Relaxed crystal structures

La2Cu2Br (P-6m2), relaxed in r2SCAN:
{"group": "P-6m2", "cell": {"a": 4.226, "c": 8.427}, "sites": [["La", "2g", 0, 0, 0.2177], ["Cu", "1c", "1/3", "2/3", 0], ["Cu", "1e", "2/3", "1/3", 0], ["Br", "1d", "1/3", "2/3", 0.5]]}

La2Cu2I (P-6m2), relaxed in r2SCAN:
{"group": "P-6m2", "cell": {"a": 4.275, "c": 8.746}, "sites": [["La", "2g", 0, 0, 0.2073], ["Cu", "1c", "1/3", "2/3", 0], ["Cu", "1e", "2/3", "1/3", 0], ["I", "1d", "1/3", "2/3", 0.5]]}

NaLa2Cu2Br2 (P-6m2), relaxed in r2SCAN:
{"group": "P-6m2", "cell": {"a": 4.208, "c": 12.163}, "sites": [["La", "2g", 0, 0, 0.1518], ["Cu", "1c", "1/3", "2/3", 0], ["Cu", "1e", "2/3", "1/3", 0], ["Br", "2h", "1/3", "2/3", 0.3481], ["Na", "1f", "2/3", "1/3", 0.5]]}

Sr2Cu2I (P-6m2), relaxed in r2SCAN:
{"group": "P-6m2", "cell": {"a": 4.319, "c": 9.037}, "sites": [["Sr", "2g", 0, 0, 0.2191], ["Cu", "1c", "1/3", "2/3", 0], ["Cu", "1e", "2/3", "1/3", 0], ["I", "1d", "1/3", "2/3", 0.5]]}

NaSr2Cu2I2 (P-6m2), relaxed in r2SCAN:
{"group": "P-6m2", "cell": {"a": 4.341, "c": 13.138}, "sites": [["Sr", "2g", 0, 0, 0.1504], ["Cu", "1c", "1/3", "2/3", 0], ["Cu", "1e", "2/3", "1/3", 0], ["I", "2h", "1/3", "2/3", 0.3429], ["Na", "1f", "2/3", "1/3", 0.5]]}

KSr2Cu2Br2 (P-6m2), relaxed in r2SCAN:
{"group": "P-6m2", "cell": {"a": 4.305, "c": 12.757}, "sites": [["Sr", "2g", 0, 0, 0.1557], ["Cu", "1c", "1/3", "2/3", 0], ["Cu", "1e", "2/3", "1/3", 0], ["Br", "2h", "1/3", "2/3", 0.3351], ["K", "1f", "2/3", "1/3", 0.5]]}

Ca2Cu2I (P-6m2), relaxed in PBE:
{"group": "P-6m2", "cell": {"a": 4.221, "c": 8.568}, "sites": [["Ca", "2g", 0, 0, 0.2155], ["Cu", "1c", "1/3", "2/3", 0], ["Cu", "1e", "2/3", "1/3", 0], ["I", "1d", "1/3", "2/3", 0.5]]}

Ba2Cu2I (P-6m2), relaxed in r2SCAN:
{"group": "P-6m2", "cell": {"a": 4.466, "c": 9.491}, "sites": [["Ba", "2g", 0, 0, 0.2214], ["Cu", "1c", "1/3", "2/3", 0], ["Cu", "1e", "2/3", "1/3", 0], ["I", "1d", "1/3", "2/3", 0.5]]}

KSr2Cu2I2 (P-6m2), relaxed in r2SCAN:
{"group": "P-6m2", "cell": {"a": 4.409, "c": 13.573}, "sites": [["Sr", "2g", 0, 0, 0.1432], ["Cu", "1c", "1/3", "2/3", 0], ["Cu", "1e", "2/3", "1/3", 0], ["I", "2h", "1/3", "2/3", 0.3269], ["K", "1f", "2/3", "1/3", 0.5]]}

KSr2Cu2Cl2 (P-6m2), relaxed in r2SCAN:
{"group": "P-6m2", "cell": {"a": 4.249, "c": 12.185}, "sites": [["Sr", "2g", 0, 0, 0.1641], ["Cu", "1c", "1/3", "2/3", 0], ["Cu", "1e", "2/3", "1/3", 0], ["Cl", "2h", "1/3", "2/3", 0.34], ["K", "1f", "2/3", "1/3", 0.5]]}
